Relaxed surfaces of Sc5Pt5Sn4Pd4Zn (R3m)

Miller indices refer to the conventional cell with roughly a = 4.6 Å, c = 56.0 Å. A slab's termination, or an adsorbate's site, needn't be the most stable one. Unless it was free, the lattice is the bulk crystal's, which may come from another functional.

A (0 1 -1 20) slab (20 Pd, 25 Pt, 25 Sc, 20 Sn and 5 Zn atoms), relaxed in r2SCAN with the first 19 atoms held:
95
Lattice="4.592 0 0 0 32.3831 0 0 0 24.4897" pbc="T T F"
Sc 0 27.236 12.017
Pd 2.296 28.939 12.138
Pt 2.296 32.15 12.098
Sc 0 1.463 12.208
Sn 0 4.714 12.226
Pt 2.296 6.372 12.281
Sc 0 8.03 12.337
Pd 2.296 9.601 12.268
Sn 0 11.269 12.338
Zn 0 24.172 12.267
Pt 2.296 25.824 12.314
Sn 0 30.661 12.283
Pd 2.296 3.201 12.378
Pt 2.296 12.948 12.424
Sc 0 14.533 12.375
Pd 2.296 16.151 12.372
Pt 2.296 19.418 12.414
Sn 0 17.84 12.473
Sc 0 21.071 12.462
Sn 0 4.814 7.529
Sc 0 1.42 7.567
Sn 0 11.316 7.567
Pd 2.296 3.229 7.744
Sc 0 8.03 7.652
Sc 0 14.532 7.721
Sn 0 17.782 7.662
Sn 0 24.124 7.721
Pt 2.296 6.389 7.823
Pd 2.296 9.751 7.798
Sc 0 20.966 7.771
Zn 0 30.819 7.814
Pt 2.296 32.27 7.817
Pt 2.296 12.923 7.888
Pd 2.296 16.228 7.853
Pt 2.296 19.391 7.969
Pd 2.296 22.632 7.96
Pt 2.296 25.638 8.055
Sc 0 27.171 8.106
Sc 2.296 30.476 9.749
Pt 0 3.015 9.768
Sn 2.296 1.513 9.941
Pt 0 29.011 9.938
Sc 2.296 4.732 9.955
Pd 0 6.434 9.998
Sn 2.296 8.03 9.955
Pt 0 9.614 9.977
Sc 2.296 11.277 10.035
Pd 0 12.873 9.986
Sn 2.296 14.535 10.049
Zn 2.296 27.384 9.981
Pd 0 32.22 9.983
Pt 0 16.135 10.108
Sc 2.296 17.76 10.106
Pd 0 19.375 10.059
Pt 0 22.58 10.129
Sn 2.296 21.034 10.164
Sc 2.296 24.239 10.248
Sc 2.296 24.049 14.301
Pt 0 28.847 14.346
Sn 2.296 1.444 14.534
Zn 2.296 21.028 14.525
Pd 0 25.698 14.464
Sc 2.296 30.565 14.505
Pt 0 3.04 14.609
Sc 2.296 4.711 14.622
Pd 0 6.28 14.619
Sn 2.296 7.967 14.633
Sc 2.296 11.204 14.619
Pt 0 22.664 14.554
Sn 2.296 27.403 14.572
Pt 0 9.537 14.721
Pd 0 12.793 14.662
Sn 2.296 14.614 14.737
Sc 2.296 17.864 14.732
Pd 0 32.302 14.657
Pt 0 16.206 14.813
Zn 0 18.132 16.541
Sc 0 21.025 16.584
Pd 2.296 22.704 16.614
Pt 2.296 25.702 16.609
Pt 2.296 19.528 16.683
Pt 2.296 32.164 16.684
Pd 2.296 3.098 16.78
Pt 2.296 6.336 16.782
Pd 2.296 9.663 16.834
Pt 2.296 12.838 16.762
Sc 0 27.352 16.797
Pd 2.296 29.043 16.794
Sc 0 1.441 16.922
Sc 0 14.38 16.85
Sn 0 30.584 16.937
Sn 0 4.708 17.046
Sc 0 7.927 16.975
Sn 0 24.228 17.003
Sn 0 11.207 17.113

A (11-20) slab (20 Pd, 25 Pt, 25 Sc, 20 Sn and 5 Zn atoms), relaxed in r2SCAN:
95
Lattice="7.9535 0 0 2.6512 18.5956 0 0 0 24.0839" pbc="T T F"
Sn 7.935 8.301 7.214
Sn 2.685 4.561 7.318
Sn 5.236 12.05 7.278
Sc 5.317 6.417 7.387
Sc 2.636 10.164 7.409
Sc 7.948 13.961 7.399
Sn 2.595 15.798 7.378
Pt 5.305 9.245 7.542
Pd 7.882 11.104 7.455
Pt 2.749 1.81 7.624
Sc 8.064 2.685 7.558
Pd 5.276 3.46 7.61
Pt 7.991 5.509 7.606
Pd 2.529 7.291 7.606
Pt 2.619 12.988 7.644
Pd 5.167 14.801 7.589
Sc 5.361 17.731 7.638
Zn 5.189 0.788 7.678
Pt 7.992 16.79 7.719
Pd 6.693 7.452 9.637
Pt 6.647 13.075 9.631
Zn 1.353 0.838 9.684
Pt 6.662 1.805 9.704
Sn 6.593 4.586 9.706
Pt 4.024 5.544 9.707
Sn 3.993 8.311 9.701
Pt 1.329 9.18 9.667
Sc 6.623 10.204 9.694
Pd 3.979 11.156 9.722
Sn 9.215 11.984 9.726
Sc 3.981 2.505 9.796
Pd 1.317 3.511 9.814
Sc 1.325 6.328 9.832
Sc 3.954 13.938 9.794
Pd 9.255 14.813 9.777
Sn 6.617 15.87 9.774
Pt 3.992 16.784 9.762
Sc 9.341 17.776 9.8
Zn 5.274 0.788 12.042
Pt 2.667 1.833 12.042
Sc 7.962 2.203 12.042
Pd 5.4 3.419 12.042
Sn 2.774 4.592 12.042
Pt 7.957 5.005 12.042
Sc 5.434 6.36 12.042
Pd 2.862 7.368 12.042
Sn 8.009 8.158 12.042
Pt 5.322 9.233 12.042
Sc 2.651 10.133 12.042
Pd 7.927 10.928 12.042
Sn 5.303 12.08 12.042
Pt 2.52 12.938 12.042
Sc 7.876 13.888 12.042
Pd 5.266 14.974 12.042
Sn 2.615 15.838 12.042
Pt 7.956 16.771 12.042
Sc 5.266 17.817 12.042
Sc 3.981 2.505 14.288
Pd 1.317 3.511 14.27
Sc 1.325 6.328 14.252
Sc 3.954 13.938 14.289
Pd 9.255 14.813 14.307
Sn 6.617 15.87 14.31
Pt 3.992 16.784 14.321
Sc 9.341 17.776 14.284
Zn 1.353 0.838 14.4
Pt 6.662 1.805 14.38
Sn 6.593 4.586 14.378
Pt 4.024 5.544 14.377
Pd 6.693 7.452 14.447
Sn 3.993 8.311 14.383
Pt 1.329 9.18 14.417
Sc 6.623 10.204 14.39
Pd 3.979 11.156 14.362
Sn 9.215 11.984 14.358
Pt 6.647 13.075 14.453
Zn 5.189 0.788 16.406
Pt 2.619 12.988 16.44
Pt 7.992 16.79 16.365
Sc 5.361 17.731 16.446
Pt 2.749 1.81 16.46
Sc 8.064 2.685 16.526
Pd 5.276 3.46 16.474
Pt 7.991 5.509 16.478
Pd 2.529 7.291 16.478
Pt 5.305 9.245 16.542
Pd 5.167 14.801 16.495
Pd 7.882 11.104 16.629
Sc 5.317 6.417 16.697
Sc 2.636 10.164 16.675
Sc 7.948 13.961 16.685
Sn 2.595 15.798 16.706
Sn 2.685 4.561 16.766
Sn 5.236 12.05 16.806
Sn 7.935 8.301 16.869

A (0001) slab (4 Pd, 5 Pt, 5 Sc, 4 Sn and 1 Zn atoms), relaxed in r2SCAN with the first 9 atoms held:
19
Lattice="4.592 0 0 -2.296 3.9768 0 0 0 32.3589" pbc="T T F"
Sn 0 2.651 12.051
Pt 0 0 13.085
Sc 2.296 1.326 13.955
Pd 0 2.651 14.881
Sn 0 0 15.934
Pt 2.296 1.326 16.792
Sc 0 2.651 17.78
Zn 2.296 1.326 19.401
Pt 0 2.651 20.389
Pd 0 0 7.683
Sn 2.296 1.326 8.188
Pt 0 2.651 9.193
Sc 0 0 10.202
Pd 2.296 1.326 11.035
Sc 0 0 20.935
Pd 2.296 1.326 22
Sn 0 2.651 23.178
Pt 0 0 23.95
Sc 2.296 1.326 24.747

A (11-23) slab (20 Pd, 25 Pt, 25 Sc, 20 Sn and 5 Zn atoms), relaxed in r2SCAN with the first 35 atoms held:
95
Lattice="7.9535 0 0 -1.3256 18.7368 0 0 0 26.1882" pbc="T T F"
Pt 5.302 8.574 11.076
Sc 2.651 9.564 11.198
Pd 0 10.404 11.302
Sn 5.302 11.412 11.426
Pt 2.651 12.438 11.553
Sc 0 13.301 11.66
Pd 5.302 14.221 11.773
Sn 2.651 15.265 11.902
Pt 0 16.117 12.007
Sc 5.302 17.098 12.128
Zn 0 18.707 12.327
Pt 6.628 0.95 12.448
Sc 3.977 1.513 12.518
Pd 1.326 2.582 12.65
Sn 6.628 3.682 12.785
Pt 3.977 4.38 12.872
Sc 1.326 5.436 13.002
Pd 6.628 6.564 13.141
Sn 3.977 7.303 13.233
Pt 1.326 8.292 13.355
Sc 6.628 9.283 13.477
Pd 3.977 10.122 13.581
Sn 1.326 11.13 13.705
Pt 6.628 12.157 13.832
Sc 3.977 13.02 13.938
Pd 1.326 13.94 14.052
Sn 6.628 14.984 14.181
Pt 3.977 15.836 14.286
Sc 1.326 16.816 14.407
Zn 3.977 18.425 14.606
Pt 2.651 0.669 14.727
Sc 0 1.232 14.796
Pd 5.302 2.301 14.928
Sn 2.651 3.4 15.064
Pt 0 4.098 15.15
Pt -0.033 16.843 7.825
Zn 1.281 0.629 7.971
Sn 6.632 4.305 8.01
Sc 5.477 17.695 8.009
Pt 6.728 1.558 8.091
Sc 4.065 2.397 8.091
Pd 1.295 3.215 8.27
Sc 1.317 6.096 8.404
Pt 3.967 5.161 8.469
Sn 3.938 7.996 8.502
Pd 6.501 6.967 8.653
Sc 6.626 9.788 8.879
Pt 1.325 8.879 8.952
Sn 1.308 11.692 9.02
Pd 3.946 10.732 9.117
Pt 6.642 12.528 9.416
Sc 3.973 13.551 9.351
Pd 1.351 14.454 9.552
Sn 6.627 15.279 9.558
Pt 4.047 16.346 9.813
Sc 1.384 17.373 9.938
Zn 5.282 0.308 10.064
Pt 2.707 1.277 10.156
Sc 0.004 1.911 10.325
Pd 5.295 2.971 10.416
Sn 2.614 4.015 10.506
Pt -0.022 4.839 10.577
Sc 5.294 5.761 10.742
Pd 2.695 6.846 10.785
Sn -0.007 7.615 10.927
Sc 5.344 5.146 15.269
Pd 2.799 6.242 15.488
Sn 0.041 6.94 15.526
Pt 5.368 7.969 15.692
Sc 2.688 8.979 15.775
Pd -0.009 9.73 15.921
Sn 5.333 10.784 15.957
Pt 2.777 11.833 16.14
Sc 0.029 12.632 16.147
Pd 5.277 13.64 16.323
Sn 2.608 14.676 16.546
Pt -0.09 15.454 16.52
Sc 5.301 16.498 16.613
Zn -0.123 18.089 16.716
Pt 6.718 0.384 16.891
Sc 4.062 1.212 17.017
Pd 1.314 2.016 17.039
Pt 4.016 4.014 17.309
Sn 6.663 3.054 17.559
Sc 1.352 4.866 17.575
Pd 6.548 5.803 17.598
Pt 1.357 7.694 17.751
Sn 3.971 6.771 18.005
Sc 6.661 8.588 18.085
Pd 4.025 9.617 18.083
Pt 6.668 11.414 18.193
Sn 1.355 10.457 18.361
Pd 1.215 13.178 18.353
Sc 4.052 12.395 18.459
Sn 6.632 14.169 18.706

A (0 1 -1 11) slab (16 Pd, 20 Pt, 20 Sc, 16 Sn and 4 Zn atoms), relaxed in r2SCAN with the first 29 atoms held:
76
Lattice="4.592 0 0 2.296 23.6308 0 0 0 28.3767" pbc="T T F"
Pd 4.592 21.448 11.92
Sn 4.592 12.914 11.967
Pt 4.592 4.604 12.189
Sc 2.296 19.9 12.392
Zn 2.296 3.009 12.623
Pd 2.296 11.51 12.55
Sc 4.592 9.797 12.892
Pt 4.592 18.398 12.898
Pt 2.296 8.142 13.278
Sn 2.296 16.766 13.303
Sc 2.296 0.098 13.709
Pd 4.592 15.149 13.719
Sn 4.592 6.77 13.887
Pt 2.296 22.133 14.142
Pd 2.296 5.081 14.247
Sc 2.296 13.665 14.241
Sc 4.592 3.415 14.626
Pt 4.592 12.062 14.668
Sn 4.592 20.64 14.656
Pd 2.296 18.994 15.05
Sn 2.296 10.46 15.096
Pt 2.296 2.151 15.319
Sc 4.592 17.447 15.521
Pd 4.592 9.056 15.68
Zn 4.592 0.556 15.752
Sc 2.296 7.343 16.021
Pt 2.296 15.944 16.027
Pt 4.592 5.688 16.408
Sn 4.592 14.312 16.432
Sc 2.296 4.681 7.876
Pt 4.592 3.2 8.158
Sn 2.296 1.66 8.267
Sc 4.592 8.431 8.713
Pd 4.592 0.302 8.935
Sn 2.296 15.426 9
Pt 2.296 6.987 9.16
Sc 4.592 22.331 9.246
Zn 4.592 5.449 9.505
Pd 4.592 14.037 9.559
Sc 2.296 12.351 9.723
Pd 2.296 17.949 9.849
Pt 2.296 20.908 9.897
Sn 4.592 19.308 10.023
Pt 4.592 10.782 10.188
Sc 4.592 2.513 10.648
Sn 2.296 9.316 10.643
Pt 2.296 0.901 11.039
Sc 4.592 16.357 10.973
Pd 4.592 7.51 11.186
Sn 2.296 23.078 11.538
Sc 2.296 5.873 11.558
Pt 2.296 14.465 11.639
Sc 2.296 21.266 16.811
Sn 2.296 4.332 17.025
Pd 2.296 12.731 16.957
Pt 4.592 19.677 17.199
Pd 4.592 2.727 17.396
Sc 4.592 11.196 17.365
Sc 2.296 0.986 17.698
Pt 2.296 9.543 17.783
Sn 2.296 18.157 17.858
Sn 4.592 7.963 18.137
Pd 4.592 16.55 18.065
Pt 2.296 23.302 18.383
Sc 2.296 14.978 18.692
Zn 4.592 21.861 18.667
Pd 2.296 6.345 18.98
Pt 4.592 13.391 18.97
Pt 2.296 3.205 19.431
Sc 4.592 4.846 19.352
Sn 2.296 11.935 19.696
Pd 4.592 10.382 19.87
Pd 2.296 0.376 20.159
Sn 4.592 1.843 20.166
Sc 2.296 8.757 20.404
Pt 4.592 7.376 20.638
